Relaxed surfaces of CsVN2 (Immm)

Miller indices refer to the conventional cell with roughly a = 6.0 Å, b = 10.9 Å, c = 5.2 Å. A slab's termination, or an adsorbate's site, needn't be the most stable one. Unless it was free, the lattice is the bulk crystal's, which may come from another functional.

A (110) slab (6 Cs, 12 N and 6 V atoms), relaxed in r2SCAN with the first 8 atoms held:
24
Lattice="5.1061 0 0 2.5531 6.4291 0 0 0 31.1098" pbc="T T F"
Cs 2.553 3.114 13.76
N 5.106 5.8 14.452
N 5.106 1.121 14.912
V 1.279 0.009 15.555
V 3.827 0.009 15.555
N 2.553 5.326 16.198
N 2.553 0.646 16.658
Cs 5.106 3.332 17.35
Cs 2.553 0.019 8.356
N 5.106 2.315 9.028
N 2.553 4.234 9.099
V 3.831 3.244 9.907
V 6.381 3.244 9.907
N 2.553 2.269 10.753
N 5.106 4.14 10.819
Cs 5.106 0.097 11.737
Cs 2.553 6.35 19.373
N 2.553 2.307 20.29
N 5.106 4.178 20.357
V 1.278 3.203 21.202
V 3.828 3.203 21.202
N 5.106 2.213 22.011
N 2.553 4.132 22.082
Cs 5.106 6.427 22.754

A (100) slab (8 Cs, 16 N and 8 V atoms), relaxed in r2SCAN with the first 14 atoms held:
32
Lattice="5.1061 0 0 0 11.133 0 0 0 28.579" pbc="T T F"
Cs 2.553 1.98 12.681
N 0 4.282 12.681
V 1.279 5.566 12.681
V 3.827 5.566 12.681
N 0 6.851 12.681
Cs 2.553 9.153 12.681
N 2.553 5.566 13.956
N 0 0 14.624
V 1.274 0 15.898
V 3.832 0 15.898
N 2.553 1.284 15.898
Cs 0 3.587 15.898
Cs 0 7.546 15.898
N 2.553 9.849 15.898
N 0 0 8.329
V 1.278 0 9.571
V 3.829 0 9.571
N 2.553 1.295 9.629
Cs 0 3.358 9.564
Cs 0 7.775 9.564
N 2.553 9.838 9.629
N 0 0 10.858
N 2.553 5.566 11.392
N 0 0 17.187
N 2.553 5.566 17.721
Cs 2.553 2.209 19.015
N 0 4.272 18.95
V 1.276 5.566 19.008
V 3.831 5.566 19.008
N 0 6.861 18.95
Cs 2.553 8.924 19.015
N 2.553 5.566 20.25
